Relaxed surfaces of K2TaNbO6 (R3m)

Miller indices refer to the conventional cell with roughly a = 5.6 Å, c = 13.9 Å. A slab's termination, or an adsorbate's site, needn't be the most stable one. Unless it was free, the lattice is the bulk crystal's, which may come from another functional.

A (01-12) slab (6 K, 3 Nb, 18 O and 3 Ta atoms), relaxed in r2SCAN with the first 10 atoms held:
30
Lattice="5.66 0 0 0 5.6677 0 0 0 25.6168" pbc="T T F"
O 1.412 1.364 11.785
O 4.248 1.364 11.785
O 1.42 4.196 11.785
O 4.24 4.196 11.785
Nb 0 0.064 11.865
Ta 2.83 2.895 11.863
K 2.83 0.017 13.832
O 2.83 2.788 13.78
K 0 2.851 13.831
O 0 5.622 13.783
O 1.413 1.291 7.542
O 4.247 1.291 7.542
O 1.414 4.129 7.54
O 4.246 4.129 7.54
Ta 0 0.013 7.799
Nb 2.83 2.852 7.802
O 2.83 2.79 9.613
O 0 5.622 9.609
K 0 2.831 9.801
K 2.83 5.666 9.8
O 1.412 1.385 15.858
O 4.248 1.385 15.858
O 1.412 4.225 15.857
O 4.248 4.225 15.857
Nb 2.83 2.835 16.062
Ta 0 5.667 16.064
O 2.83 2.813 17.868
O 0 5.646 17.884
K 0 2.825 18.009
K 2.83 5.661 18.009
